Relaxed structures: I41/a NbO2(100) on Imma MgB7(011)

1 cell of NbO2(100) on 2 of MgB7(011), with [001] along [100]; the film is strained by −0.5% and −3.6% in the plane and +1.2% along its normal. The learned potential PET-MAD placed the film on the substrate, for up to three pairs of terminations. DFT then relaxed up to 6 Å on each side of the interface, with the rest of the substrate held and the rest of the film rigid, and the same atoms of each slab alone.

The interface (168 B, 24 Mg, 64 Nb and 128 O atoms), relaxed in r2SCAN+rVV10:
384
Lattice="5.9545 0 0 0 13.1902 0 0 0 60.48" pbc="T T F"
B 1.6 0.401 7.346
B 4.358 0.41 7.347
B 2.128 2.179 7.302
B 3.829 2.177 7.297
B 1.381 7.005 7.347
B 4.578 6.996 7.346
B 0.851 8.772 7.297
B 5.105 8.774 7.302
Mg 3 4.418 7.445
Mg 0.023 11.013 7.445
B 5.952 5.987 7.587
B 2.975 12.582 7.587
B 0.001 0.289 7.877
B 2.978 6.884 7.877
B 2.978 1.001 8.222
B 0.001 7.596 8.222
B 0.91 2.99 8.272
B 5.045 2.989 8.273
B 2.068 9.584 8.273
B 3.888 9.585 8.272
B 0.002 4.529 8.512
B 2.979 11.124 8.512
B 5.954 1.719 9.095
B 2.977 8.314 9.095
B 1.452 4.094 9.552
B 4.506 4.096 9.555
Mg 1.512 6.505 9.644
Mg 4.441 6.507 9.645
B 1.529 10.691 9.555
B 4.429 10.69 9.552
Mg 1.464 13.102 9.645
Mg 4.489 13.1 9.644
B 2.978 4.867 9.688
B 0.001 11.462 9.688
B 1.466 2.366 9.94
B 4.488 2.367 9.942
B 1.511 8.962 9.942
B 4.444 8.961 9.94
B 2.978 1.473 9.987
B 0.001 8.069 9.987
B 0.001 4.807 10.36
B 2.978 11.402 10.36
B 0.001 1.979 10.935
B 2.978 8.574 10.935
B 0.92 3.521 11.206
B 5.037 3.521 11.207
B 0 6.387 11.248
B 2.059 10.116 11.207
B 3.897 10.116 11.206
B 2.977 12.982 11.248
B 2.977 5.556 11.289
B 0 12.151 11.289
B 0 0.638 12.022
B 2.977 7.233 12.022
B 1.506 6.164 12.144
B 4.448 6.164 12.144
B 1.471 12.759 12.144
B 4.484 12.759 12.144
Mg 2.977 1.877 12.198
Mg 0 8.472 12.198
B 2.05 4.406 12.294
B 3.904 4.406 12.294
B 0.927 11.001 12.294
B 5.027 11.001 12.294
B 0.927 0.485 13.564
B 5.027 0.485 13.564
B 2.05 7.08 13.564
B 3.904 7.08 13.564
Mg 0 3.014 13.661
B 1.506 5.321 13.714
B 4.448 5.321 13.714
Mg 2.977 9.609 13.661
B 1.471 11.916 13.714
B 4.484 11.916 13.714
B 2.977 4.253 13.836
B 0 10.848 13.836
B 0 5.15 14.572
B 2.977 5.938 14.584
B 2.977 11.745 14.572
B 0 12.534 14.584
B 2.05 1.345 14.672
B 3.904 1.345 14.672
B 0.927 7.94 14.672
B 5.027 7.94 14.672
B 2.977 2.877 14.905
B 0 9.472 14.905
B 2.977 0.075 15.526
B 0 6.67 15.526
B 1.506 2.495 15.91
B 4.448 2.495 15.91
B 1.471 9.09 15.91
B 4.483 9.09 15.91
B 0 3.369 15.956
B 2.977 9.964 15.956
Mg 1.489 4.928 16.124
Mg 4.466 4.928 16.124
Mg 1.489 11.523 16.124
Mg 4.466 11.523 16.124
B 1.506 0.765 16.339
B 4.448 0.765 16.339
B 2.977 6.487 16.293
B 1.471 7.36 16.339
B 4.483 7.36 16.339
B 0 13.082 16.293
B 2.977 3.185 16.723
B 0 9.78 16.723
B 2.977 0.383 17.344
B 0 6.978 17.344
B 2.05 1.915 17.577
B 3.904 1.915 17.577
B 0.927 8.51 17.577
B 5.027 8.51 17.577
B 0 3.917 17.665
B 2.977 4.706 17.677
B 2.977 10.512 17.665
B 0 11.301 17.677
B 0 5.603 18.413
B 2.977 12.198 18.413
B 1.471 4.534 18.535
B 4.483 4.534 18.535
B 1.506 11.129 18.535
B 4.448 11.129 18.535
Mg 0 0.247 18.588
Mg 2.977 6.842 18.588
B 0.927 2.775 18.685
B 5.027 2.775 18.685
B 2.05 9.371 18.685
B 3.904 9.371 18.685
B 0.927 5.45 19.955
B 5.027 5.45 19.955
B 2.05 12.045 19.955
B 3.904 12.045 19.955
Mg 2.977 1.383 20.051
B 1.471 3.691 20.105
B 4.484 3.691 20.105
Mg 0 7.979 20.051
B 1.506 10.286 20.105
B 4.448 10.286 20.105
B 0 2.623 20.226
B 2.977 9.218 20.226
B 2.973 3.515 21.005
B 0.002 4.278 20.958
B 2.048 6.334 21.036
B 3.904 6.328 21.035
B 0.004 10.11 21.006
B 2.975 10.872 20.957
B 0.929 12.929 21.037
B 5.028 12.923 21.036
B -0.001 1.269 21.258
B 2.978 7.864 21.256
B 2.975 5.055 21.907
B 0.002 11.65 21.908
B 1.468 0.911 22.27
B 4.476 0.903 22.26
B 1.509 7.506 22.268
B 4.456 7.498 22.259
B 2.973 1.769 22.381
B 0.005 8.364 22.379
Mg 1.478 3.345 22.633
Mg 4.45 3.371 22.635
B 5.952 5.024 22.564
Mg 1.498 9.941 22.634
Mg 4.481 9.965 22.635
B 2.979 11.621 22.56
B 1.528 5.781 22.7
B 4.437 5.775 22.698
B 1.448 12.376 22.702
B 4.496 12.37 22.698
B 5.943 1.573 23.058
B 2.989 8.167 23.055
B 2.987 5.385 23.737
B 5.945 11.979 23.738
B 5.052 0.329 23.848
B 3.88 6.925 23.847
B 0.872 0.339 23.868
B 2.105 6.935 23.865
B 2.946 2.231 24.245
B 0.03 8.827 24.244
B 5.915 2.943 24.311
B 3.016 9.533 24.312
B 2.956 3.953 24.822
B 0.021 10.547 24.823
B 4.221 1.185 25.026
B 1.52 3.01 25.025
B 4.349 3.037 25.014
Mg 0.584 5.29 25.044
B 4.708 7.781 25.026
B 1.456 9.605 25.025
B 4.582 9.632 25.014
Mg 2.424 11.881 25.038
B 1.669 1.168 25.135
B 1.31 7.765 25.133
O 4.293 0.539 26.279
O 4.636 7.133 26.278
O 1.65 0.451 26.358
O 1.327 7.039 26.352
O 0.112 4.864 27.078
O 2.871 11.461 27.076
Nb 1.791 3.497 27.321
Nb 1.189 10.096 27.322
O 2.869 5.117 27.46
O 0.105 11.714 27.459
O 0.045 2.34 27.579
O 2.932 8.932 27.578
Nb 5.759 0.39 27.745
Nb 4.466 3.698 27.686
Nb 3.173 6.984 27.745
Nb 4.47 10.288 27.685
Nb 3.122 0.172 27.844
Nb 5.808 6.764 27.841
O 3.07 2.137 27.864
O 5.868 8.73 27.857
O 1.436 0.265 29.115
O 1.54 6.859 29.115
O 4.541 0.377 29.312
O 4.392 6.976 29.314
O 1.455 3.777 29.426
O 1.523 10.373 29.425
O 4.45 3.763 29.585
O 4.483 10.354 29.585
Nb 0.198 3.66 31.008
Nb 2.782 3.876 30.999
Nb 2.779 10.255 31.008
Nb 0.195 10.471 30.998
Nb 1.635 0.371 31.053
O 0.025 1.738 31.103
O 2.989 1.909 31.055
O 5.77 5.556 31.13
Nb 1.344 6.964 31.051
O 2.951 8.332 31.104
O 5.947 8.503 31.058
O 3.161 12.151 31.126
O 3.038 5.754 31.163
O 5.896 12.35 31.163
Nb 4.346 0.492 31.35
Nb 4.587 7.088 31.349
O 4.455 3.698 32.417
O 4.476 10.288 32.414
O 1.536 3.728 32.607
O 1.442 10.331 32.606
O 1.443 0.369 33.039
O 1.535 6.957 33.04
O 4.476 0.397 33.227
O 4.457 6.995 33.231
Nb 4.597 3.661 34.302
Nb 4.335 10.25 34.302
O 3 2.382 34.536
O 3.017 4.945 34.54
O 5.846 5.161 34.526
O 3.048 8.786 34.548
O 5.939 8.979 34.536
O 5.908 11.544 34.536
O 3.104 11.757 34.522
Nb 0.179 0.238 34.625
Nb 2.786 0.487 34.62
O 5.863 2.186 34.554
Nb 1.327 3.677 34.634
Nb 2.802 6.832 34.624
Nb 0.194 7.085 34.619
Nb 1.649 10.29 34.634
O 4.458 0.36 36.013
O 4.472 6.964 36.012
O 1.467 0.397 36.152
O 1.514 6.986 36.15
O 4.442 3.713 36.42
O 4.492 10.3 36.417
O 1.484 3.719 36.559
O 1.493 10.322 36.557
Nb 4.309 0.386 37.935
Nb 5.758 3.612 37.95
Nb 3.151 3.863 37.945
Nb 4.626 7.004 37.934
Nb 3.173 10.213 37.95
Nb 5.779 10.458 37.945
O 0.009 1.717 38.031
O 2.932 1.903 38.018
O 0.128 5.533 38.044
O 2.932 5.748 38.032
O 2.964 8.315 38.033
O 0.074 8.504 38.018
O 2.831 12.125 38.05
O 0.058 12.343 38.037
Nb 1.622 0.454 38.267
Nb 1.36 7.042 38.266
O 1.499 3.693 39.339
O 1.477 10.293 39.342
O 4.419 3.736 39.531
O 4.514 10.323 39.532
O 4.513 0.362 39.965
O 4.42 6.964 39.964
O 1.48 0.4 40.155
O 1.499 6.992 40.152
Nb 1.358 3.655 41.227
Nb 1.619 10.256 41.227
O 0.127 5.162 41.447
Nb 5.779 0.236 41.549
Nb 3.171 0.49 41.544
O 0.071 2.191 41.473
O 2.961 2.384 41.461
O 2.931 4.949 41.461
Nb 3.156 6.833 41.55
Nb 5.763 7.082 41.544
O 2.886 8.781 41.479
O 0.023 8.977 41.461
O 0.04 11.54 41.465
O 2.869 11.756 41.451
Nb 4.626 3.695 41.559
Nb 4.304 10.272 41.559
O 1.494 0.369 42.937
O 1.48 6.955 42.938
O 4.491 0.391 43.075
O 4.444 6.992 43.077
O 1.514 3.705 43.342
O 1.465 10.308 43.344
O 4.47 3.727 43.482
O 4.461 10.314 43.484
Nb 1.649 0.409 44.859
O 3.051 1.909 44.943
Nb 0.196 3.618 44.875
Nb 2.802 3.863 44.87
Nb 1.332 6.981 44.86
O 5.909 8.498 44.943
Nb 2.781 10.207 44.875
Nb 0.174 10.458 44.869
O 5.941 1.72 44.958
O 5.809 5.53 44.974
O 3.035 5.747 44.962
O 2.987 8.312 44.956
O 3.105 12.128 44.969
O 5.909 12.343 44.957
Nb 4.337 0.446 45.191
Nb 4.599 7.05 45.192
O 4.455 3.698 46.267
O 4.476 10.288 46.264
O 1.536 3.728 46.457
O 1.442 10.331 46.456
O 1.443 0.369 46.889
O 1.535 6.957 46.889
O 4.476 0.397 47.077
O 4.457 6.995 47.08
Nb 4.561 3.576 48.153
Nb 4.37 10.167 48.152
Nb 0.166 0.193 48.389
Nb 2.772 0.39 48.421
Nb 2.813 6.793 48.391
Nb 0.206 6.99 48.417
O 2.949 2.352 48.54
Nb 1.32 3.725 48.458
O 3.076 4.883 48.52
O 5.72 5.103 48.472
O 0.031 8.95 48.539
Nb 1.653 10.334 48.458
O 5.851 11.476 48.516
O 3.22 11.695 48.467
O 5.929 2.185 48.575
O 2.989 8.786 48.58
O 4.468 0.36 49.792
O 4.469 6.96 49.796
O 1.404 0.285 49.983
O 1.56 6.881 49.981
O 1.448 3.794 50.574
O 1.53 10.396 50.578
O 4.484 3.718 50.674
O 4.448 10.308 50.667
Nb 4.397 0.44 51.61
Nb 4.542 7.037 51.614
Nb 1.585 0.433 51.828
Nb 1.409 7.022 51.831
Nb 2.926 3.822 51.926
Nb 0.029 10.415 51.926
O 5.922 1.696 52.167
O 3.027 1.799 52.176
Nb 5.865 3.693 52.202
O 3.039 5.782 52.21
O 3.014 8.292 52.169
O 5.92 8.387 52.18
Nb 3.041 10.29 52.195
O 5.904 12.377 52.198
O 5.891 5.745 52.368
O 3.046 12.342 52.37
O 1.496 3.714 53.237
O 1.474 10.314 53.239
O 4.396 3.725 53.295
O 4.529 10.316 53.284

The strained slab of I41/a NbO2(100) alone (64 Nb and 128 O atoms), relaxed in r2SCAN+rVV10:
192
Lattice="5.9545 0 0 0 13.1902 0 0 0 40.32" pbc="T T F"
O 4.629 0.379 6.49
O 4.293 6.972 6.479
O 1.579 0.373 6.593
O 1.391 6.965 6.586
Nb 3.224 0.273 7.622
O 3.007 2.305 7.618
O 3.025 5.056 7.648
Nb 5.696 6.869 7.612
O 5.918 8.901 7.605
O 5.902 11.648 7.646
O 5.922 2.428 7.7
O 5.932 4.906 7.666
O 3.004 9.023 7.69
O 2.993 11.5 7.666
Nb 0.192 0.477 7.863
Nb 2.773 7.073 7.858
Nb 1.607 3.674 8.007
Nb 1.366 10.266 8.005
Nb 4.357 3.674 8.223
Nb 4.569 10.266 8.219
O 4.502 0.413 9.105
O 4.425 7.012 9.096
O 1.522 0.329 9.29
O 1.453 6.932 9.287
O 1.428 3.703 9.847
O 1.544 10.293 9.846
O 4.453 3.652 10.038
O 4.473 10.247 10.034
O 5.726 5.651 11.185
O 3.204 12.245 11.198
O 0.011 1.727 11.338
O 2.945 1.807 11.297
O 2.966 8.323 11.342
O 0.027 8.405 11.3
Nb 1.592 0.282 11.39
Nb 2.762 3.808 11.44
O 3.092 5.759 11.424
Nb 1.379 6.882 11.389
Nb 0.209 10.405 11.438
O 5.831 12.353 11.422
Nb 0.181 3.721 11.483
Nb 2.791 10.315 11.482
Nb 4.401 0.504 11.775
Nb 4.529 7.094 11.776
O 4.453 3.694 12.821
O 4.474 10.284 12.818
O 1.534 3.724 13.011
O 1.439 10.327 13.011
O 1.441 0.365 13.443
O 1.533 6.953 13.444
O 4.474 0.393 13.632
O 4.455 6.991 13.635
Nb 4.595 3.657 14.706
Nb 4.333 10.246 14.707
O 2.998 2.378 14.941
O 3.015 4.941 14.944
O 5.844 5.157 14.931
O 5.937 8.975 14.94
O 5.906 11.54 14.94
O 3.102 11.753 14.926
Nb 0.177 0.234 15.029
Nb 2.784 0.483 15.024
O 5.861 2.182 14.959
Nb 1.325 3.673 15.039
Nb 2.799 6.827 15.029
Nb 0.192 7.081 15.023
O 3.046 8.782 14.952
Nb 1.647 10.286 15.039
O 4.455 0.356 16.417
O 4.47 6.96 16.416
O 1.465 0.392 16.556
O 1.512 6.981 16.555
O 4.44 3.708 16.824
O 4.49 10.296 16.821
O 1.482 3.715 16.963
O 1.49 10.318 16.961
Nb 4.307 0.382 18.339
Nb 3.149 3.859 18.349
Nb 4.624 6.999 18.338
Nb 5.777 10.454 18.349
O 0.007 1.713 18.435
O 2.93 1.899 18.422
Nb 5.756 3.608 18.354
O 0.126 5.529 18.449
O 2.93 5.744 18.436
O 2.962 8.311 18.437
O 0.072 8.5 18.422
Nb 3.171 10.209 18.354
O 0.056 12.338 18.442
O 2.829 12.121 18.454
Nb 1.62 0.45 18.671
Nb 1.358 7.037 18.67
O 1.497 3.688 19.743
O 1.475 10.289 19.746
O 4.417 3.732 19.935
O 4.512 10.319 19.936
O 4.511 0.358 20.369
O 4.418 6.96 20.368
O 1.478 0.396 20.56
O 1.497 6.987 20.556
Nb 1.356 3.651 21.631
Nb 1.617 10.252 21.631
Nb 3.169 0.486 21.948
O 0.069 2.187 21.877
O 2.959 2.38 21.865
O 2.929 4.945 21.865
O 0.125 5.158 21.851
Nb 5.761 7.078 21.949
O 2.884 8.777 21.883
O 0.021 8.973 21.866
O 0.038 11.536 21.869
O 2.866 11.752 21.855
Nb 5.777 0.232 21.954
Nb 4.624 3.691 21.963
Nb 3.154 6.829 21.954
Nb 4.302 10.268 21.963
O 1.492 0.365 23.341
O 1.478 6.951 23.342
O 4.489 0.386 23.48
O 4.442 6.987 23.481
O 1.512 3.701 23.746
O 1.463 10.303 23.749
O 4.468 3.723 23.886
O 4.459 10.31 23.888
Nb 1.647 0.404 25.263
O 3.049 1.905 25.347
Nb 0.194 3.613 25.279
Nb 2.799 3.859 25.274
Nb 1.33 6.977 25.264
O 5.907 8.494 25.347
Nb 2.779 10.203 25.279
Nb 0.172 10.454 25.274
O 5.939 1.716 25.362
O 5.807 5.526 25.379
O 3.033 5.743 25.366
O 2.984 8.308 25.36
O 3.103 12.124 25.373
O 5.907 12.339 25.361
Nb 4.335 0.442 25.595
Nb 4.597 7.045 25.596
O 4.453 3.694 26.671
O 4.474 10.284 26.668
O 1.534 3.724 26.861
O 1.439 10.327 26.86
O 1.441 0.365 27.293
O 1.533 6.953 27.294
O 4.474 0.393 27.481
O 4.455 6.991 27.484
Nb 4.559 3.572 28.557
Nb 4.368 10.162 28.556
Nb 0.163 0.189 28.793
Nb 2.77 0.386 28.825
Nb 2.811 6.788 28.795
Nb 0.204 6.986 28.821
O 2.947 2.348 28.944
Nb 1.318 3.721 28.862
O 3.074 4.878 28.924
O 5.718 5.098 28.876
O 0.029 8.946 28.943
Nb 1.65 10.33 28.862
O 5.849 11.472 28.92
O 3.218 11.691 28.871
O 5.927 2.181 28.979
O 2.987 8.782 28.985
O 4.465 0.356 30.196
O 4.467 6.956 30.2
O 1.402 0.281 30.387
O 1.558 6.877 30.386
O 1.446 3.789 30.978
O 1.528 10.391 30.983
O 4.482 3.714 31.078
O 4.446 10.304 31.072
Nb 4.395 0.435 32.014
Nb 4.54 7.032 32.018
Nb 1.583 0.429 32.233
Nb 1.407 7.017 32.235
Nb 2.924 3.818 32.33
Nb 0.027 10.411 32.331
O 5.92 1.692 32.571
O 3.025 1.795 32.581
Nb 5.863 3.689 32.606
O 3.037 5.778 32.614
O 3.012 8.288 32.573
O 5.918 8.383 32.584
Nb 3.039 10.285 32.599
O 5.902 12.373 32.602
O 5.889 5.741 32.772
O 3.044 12.338 32.775
O 1.494 3.709 33.641
O 1.472 10.31 33.643
O 4.394 3.721 33.699
O 4.527 10.312 33.688

The interface (168 B, 24 Mg, 64 Nb and 128 O atoms), relaxed in r2SCAN+rVV10:
384
Lattice="5.9545 0 0 0 13.1902 0 0 0 60.48" pbc="T T F"
B 2.128 2.179 7.25
B 3.829 2.177 7.245
B 0.851 8.772 7.245
B 5.105 8.774 7.25
B 1.6 0.401 7.294
B 4.358 0.41 7.296
B 1.381 7.005 7.296
B 4.578 6.996 7.294
Mg 3 4.418 7.393
Mg 0.023 11.013 7.393
B 5.952 5.987 7.535
B 2.975 12.582 7.535
B 0.001 0.289 7.826
B 2.978 6.884 7.826
B 2.978 1.001 8.17
B 0.91 2.99 8.22
B 5.045 2.989 8.221
B 0.001 7.596 8.17
B 2.068 9.584 8.221
B 3.888 9.585 8.22
B 0.002 4.529 8.46
B 2.979 11.124 8.46
B 5.954 1.719 9.043
B 2.977 8.314 9.043
B 1.452 4.094 9.5
B 4.506 4.096 9.503
B 1.529 10.691 9.503
B 4.429 10.69 9.5
B 2.978 4.867 9.636
Mg 1.512 6.505 9.592
Mg 4.441 6.507 9.593
B 0.001 11.462 9.636
Mg 1.464 13.102 9.593
Mg 4.489 13.1 9.592
B 2.978 1.473 9.935
B 1.466 2.366 9.888
B 4.488 2.367 9.89
B 0.001 8.069 9.935
B 1.511 8.962 9.89
B 4.444 8.961 9.888
B 0.001 4.807 10.309
B 2.978 11.402 10.309
B 0.001 1.979 10.884
B 2.978 8.574 10.884
B 0.92 3.521 11.154
B 5.037 3.521 11.156
B 2.977 5.556 11.237
B 0 6.387 11.196
B 2.059 10.116 11.156
B 3.897 10.116 11.154
B 0 12.151 11.237
B 2.977 12.982 11.196
B 0 0.638 11.971
B 2.977 7.233 11.971
Mg 2.977 1.877 12.146
B 1.506 6.164 12.092
B 4.448 6.164 12.092
Mg 0 8.472 12.146
B 1.471 12.759 12.092
B 4.484 12.759 12.092
B 2.05 4.406 12.242
B 3.904 4.406 12.242
B 0.927 11.001 12.242
B 5.027 11.001 12.242
B 0.927 0.485 13.513
B 5.027 0.485 13.513
B 2.05 7.08 13.513
B 3.904 7.08 13.513
Mg 0 3.014 13.609
Mg 2.977 9.609 13.609
B 1.506 5.321 13.663
B 4.448 5.321 13.663
B 1.471 11.916 13.663
B 4.484 11.916 13.663
B 2.977 4.253 13.784
B 0 10.848 13.784
B 0 5.15 14.521
B 2.977 5.938 14.532
B 2.977 11.745 14.521
B 0 12.534 14.532
B 2.05 1.345 14.62
B 3.904 1.345 14.62
B 0.927 7.94 14.62
B 5.027 7.94 14.62
B 2.977 2.877 14.853
B 0 9.472 14.853
B 2.977 0.075 15.474
B 0 6.67 15.474
B 1.506 2.495 15.858
B 4.448 2.495 15.858
B 0 3.369 15.904
B 1.471 9.09 15.858
B 4.483 9.09 15.858
B 2.977 9.964 15.904
Mg 1.489 4.928 16.073
Mg 4.466 4.928 16.073
Mg 1.489 11.523 16.073
Mg 4.466 11.523 16.073
B 2.977 6.487 16.241
B 0 13.082 16.241
B 1.506 0.765 16.287
B 4.448 0.765 16.287
B 1.471 7.36 16.287
B 4.483 7.36 16.287
B 2.977 3.185 16.671
B 0 9.78 16.671
B 2.977 0.383 17.292
B 0 6.978 17.292
B 2.05 1.915 17.525
B 3.904 1.915 17.525
B 0.927 8.51 17.525
B 5.027 8.51 17.525
B 0 3.917 17.613
B 2.977 4.706 17.625
B 2.977 10.512 17.613
B 0 11.301 17.625
B 0 5.603 18.361
B 2.977 12.198 18.361
Mg 0 0.247 18.536
B 1.471 4.534 18.483
B 4.483 4.534 18.483
Mg 2.977 6.842 18.536
B 1.506 11.129 18.483
B 4.448 11.129 18.483
B 0.927 2.775 18.633
B 5.027 2.775 18.633
B 2.05 9.371 18.633
B 3.904 9.371 18.633
B 0.927 5.45 19.903
B 5.027 5.45 19.903
B 2.05 12.045 19.903
B 3.904 12.045 19.903
Mg 2.977 1.383 20
Mg 0 7.979 20
B 1.471 3.691 20.053
B 4.484 3.691 20.053
B 1.506 10.286 20.053
B 4.448 10.286 20.053
B 0 2.623 20.175
B 2.977 9.218 20.175
B 0 4.271 20.905
B 2.978 10.866 20.905
B 2.982 3.515 20.963
B 2.043 6.336 20.978
B 3.899 6.333 20.981
B 5.949 10.11 20.962
B 0.934 12.931 20.977
B 5.033 12.928 20.98
B 0.011 1.271 21.198
B 2.966 7.866 21.198
B 2.976 5.06 21.851
B 0.002 11.655 21.85
B 1.486 0.914 22.212
B 4.491 0.915 22.205
B 1.492 7.51 22.213
B 4.441 7.51 22.206
B 2.991 1.781 22.329
B 5.942 8.376 22.33
B 5.953 5.056 22.487
B 2.979 11.65 22.488
Mg 1.484 3.354 22.581
Mg 4.462 3.385 22.634
B 1.524 5.786 22.643
B 4.432 5.785 22.647
Mg 1.493 9.95 22.58
Mg 4.47 9.98 22.634
B 1.454 12.381 22.643
B 4.5 12.38 22.646
B 0.006 1.577 22.997
B 2.972 8.172 22.998
B 2.988 5.391 23.68
B 5.944 11.987 23.677
B 0.887 0.346 23.796
B 5.072 0.343 23.783
B 2.091 6.941 23.798
B 3.86 6.938 23.785
B 2.994 2.245 24.225
B 5.938 8.84 24.225
B 0.012 2.909 24.313
B 2.965 9.507 24.311
B 2.966 3.96 24.802
B 0.012 10.556 24.798
B 4.236 1.167 24.963
B 1.585 2.986 24.989
B 4.406 3.065 25.047
B 4.698 7.762 24.964
B 1.393 9.582 24.987
B 4.526 9.662 25.047
B 1.646 1.179 25.067
Mg 0.799 5.222 25.089
B 1.333 7.775 25.068
Mg 2.175 11.817 25.09
O 4.266 0.463 26.17
O 4.668 7.061 26.173
O 1.611 0.4 26.275
O 1.369 7 26.277
O 0.152 4.808 27.087
O 2.826 11.401 27.087
Nb 4.352 3.775 27.365
Nb 4.582 10.377 27.357
O 5.849 2.294 27.6
O 3.088 8.893 27.601
Nb 5.734 0.244 27.65
O 3.018 2.197 27.718
O 2.692 4.961 27.672
Nb 3.202 6.841 27.652
O 5.916 8.797 27.718
O 0.289 11.55 27.67
Nb 3.132 0.16 27.757
Nb 5.805 6.757 27.758
Nb 1.503 3.401 27.857
Nb 1.48 9.992 27.862
O 1.442 0.329 29.006
O 1.538 6.931 29.007
O 4.559 0.267 29.271
O 4.379 6.866 29.269
O 4.473 3.718 29.526
O 4.462 10.319 29.528
O 1.466 3.61 29.705
O 1.518 10.209 29.71
Nb 1.588 0.363 30.939
Nb 1.394 6.959 30.943
O 2.881 1.835 31.049
O 0.099 8.43 31.044
O 0.002 1.638 31.119
Nb 5.752 3.547 31.14
O 0.162 5.458 31.126
O 2.949 5.657 31.15
O 2.98 8.234 31.12
Nb 3.186 10.143 31.141
O 2.819 12.054 31.139
Nb 4.289 0.331 31.224
Nb 3.189 3.764 31.152
Nb 4.647 6.925 31.226
Nb 5.747 10.36 31.151
O 0.034 12.253 31.155
O 1.496 3.625 32.575
O 1.482 10.211 32.576
O 4.493 3.647 32.714
O 4.446 10.248 32.715
O 1.466 0.373 32.983
O 1.516 6.961 32.98
O 4.463 0.38 33.122
O 4.471 6.983 33.121
Nb 2.783 0.273 34.513
Nb 0.176 0.524 34.508
Nb 1.651 3.664 34.498
Nb 0.198 6.874 34.513
Nb 2.803 7.119 34.508
Nb 1.333 10.237 34.498
O 3.107 2.194 34.608
O 5.911 2.409 34.595
O 5.943 4.976 34.596
O 3.053 5.165 34.581
O 5.81 8.786 34.613
O 3.037 9.003 34.601
O 2.988 11.568 34.594
O 5.911 11.755 34.581
Nb 4.339 3.702 34.83
Nb 4.601 10.306 34.831
O 4.478 0.353 35.902
O 4.456 6.954 35.905
O 1.443 0.397 36.095
O 1.538 6.984 36.096
O 1.445 3.625 36.527
O 1.537 10.213 36.528
O 4.478 3.653 36.716
O 4.459 10.251 36.719
Nb 4.337 0.316 37.791
Nb 4.598 6.917 37.79
O 5.91 1.61 38.024
O 3.106 1.823 38.01
O 5.865 5.442 38.043
O 3.002 5.638 38.025
O 3.019 8.201 38.029
O 5.848 8.417 38.014
O 3.05 12.042 38.037
O 5.94 12.235 38.024
Nb 1.65 0.356 38.123
Nb 0.181 3.494 38.113
Nb 2.788 3.743 38.108
Nb 1.329 6.933 38.123
Nb 2.803 10.088 38.113
Nb 0.196 10.341 38.107
O 4.459 3.616 39.501
O 4.473 10.22 39.5
O 1.469 3.652 39.64
O 1.515 10.242 39.639
O 4.493 0.366 39.905
O 4.444 6.968 39.908
O 1.494 0.388 40.046
O 1.486 6.975 40.047
Nb 3.175 0.279 41.438
Nb 5.78 0.524 41.433
Nb 4.311 3.642 41.423
Nb 5.76 6.868 41.438
Nb 3.153 7.119 41.433
Nb 4.628 10.26 41.423
O 2.833 2.191 41.538
O 0.06 2.408 41.526
O 0.011 4.973 41.519
O 2.934 5.159 41.506
O 0.129 8.789 41.533
O 2.934 9.004 41.52
O 2.966 11.571 41.521
O 0.076 11.76 41.506
Nb 1.623 3.71 41.756
Nb 1.362 10.297 41.754
O 1.479 0.359 42.83
O 1.501 6.949 42.827
O 4.515 0.389 43.02
O 4.42 6.992 43.02
O 4.514 3.618 43.453
O 4.422 10.22 43.452
O 1.482 3.656 43.644
O 1.5 10.248 43.641
Nb 1.621 0.322 44.715
Nb 1.36 6.911 44.716
O 2.87 1.822 44.939
O 2.963 5.64 44.949
O 2.933 8.205 44.949
O 0.129 8.418 44.935
O 0.025 12.233 44.95
Nb 4.306 0.338 45.048
O 0.042 1.606 44.953
Nb 5.78 3.492 45.038
Nb 3.173 3.746 45.032
O 0.073 5.447 44.961
Nb 4.628 6.951 45.048
Nb 3.158 10.089 45.038
Nb 5.765 10.338 45.033
O 2.888 12.037 44.967
O 1.496 3.625 46.425
O 1.482 10.211 46.426
O 4.493 3.647 46.564
O 4.446 10.248 46.565
O 1.466 0.373 46.833
O 1.516 6.961 46.83
O 4.463 0.38 46.972
O 4.471 6.983 46.97
Nb 2.787 0.298 48.316
Nb 0.163 0.541 48.293
Nb 0.195 6.9 48.316
Nb 2.818 7.137 48.292
Nb 1.623 3.643 48.358
Nb 1.357 10.223 48.356
O 0.024 11.77 48.45
O 0.031 4.972 48.537
O 2.972 5.18 48.455
O 2.944 11.562 48.539
Nb 4.308 3.736 48.639
Nb 4.627 10.338 48.645
O 3.099 2.191 48.657
O 5.903 2.429 48.656
O 5.817 8.786 48.651
O 3.039 9.025 48.655
O 4.488 0.276 49.73
O 4.453 6.874 49.735
O 1.428 0.341 49.892
O 1.546 6.943 49.892
O 1.529 3.778 50.663
O 4.452 3.852 50.661
O 1.449 10.365 50.664
O 4.482 10.451 50.666
Nb 4.418 0.402 51.545
Nb 4.526 6.998 51.549
Nb 1.567 0.432 51.735
Nb 1.428 7.029 51.737
O 5.903 1.726 51.998
O 3.043 8.324 51.997
Nb 2.909 10.317 52.044
O 3.048 1.772 52.083
Nb 0.044 3.722 52.054
O 5.899 8.367 52.091
Nb 2.986 3.81 52.19
Nb 5.92 10.404 52.209
O 5.92 5.744 52.321
O 3.017 5.811 52.293
O 3.028 12.334 52.317
O 5.925 12.406 52.289
O 1.484 3.672 53.33
O 4.504 3.683 53.294
O 1.489 10.273 53.332
O 4.417 10.274 53.303
